Relaxed crystal structures

LiTlO2 (Pnma), relaxed in r2SCAN:
{"group": "Pnma", "cell": {"a": 11.22, "b": 3.311, "c": 5.308}, "sites": [["Tl", "4c", 0.1394, 0.25, 1.0647], ["Li", "4c", 0.9317, 0.25, 0.3921], ["O", "4c", 0.7963, 0.25, 0.1792], ["O", "4c", 0.9725, 0.25, 0.7448]]}

Li2PoO3 (C2/c), relaxed in r2SCAN:
{"group": "C2/c", "cell": {"a": 5.551, "b": 9.496, "c": 5.63, "beta": 110.78}, "sites": [["Po", "4e", 0, 0.0917, 0.25], ["Li", "4e", 0, 0.4292, 0.25], ["Li", "4e", 0, 0.7375, 0.25], ["O", "4d", 0.25, 0.25, 0.5], ["O", "8f", 0.2501, 0.5801, 0.4907]]}

Li2ThO3 (C2/c), relaxed in r2SCAN:
{"group": "C2/c", "cell": {"a": 6.338, "b": 9.564, "c": 6.552, "beta": 120.68}, "sites": [["Th", "4e", 0, 0.0819, 0.25], ["Li", "4e", 0, 0.4242, 0.25], ["Li", "4e", 0, 0.6937, 0.25], ["O", "4d", 0.25, 0.25, 0.5], ["O", "8f", 0.2631, 0.5677, 0.4327]]}
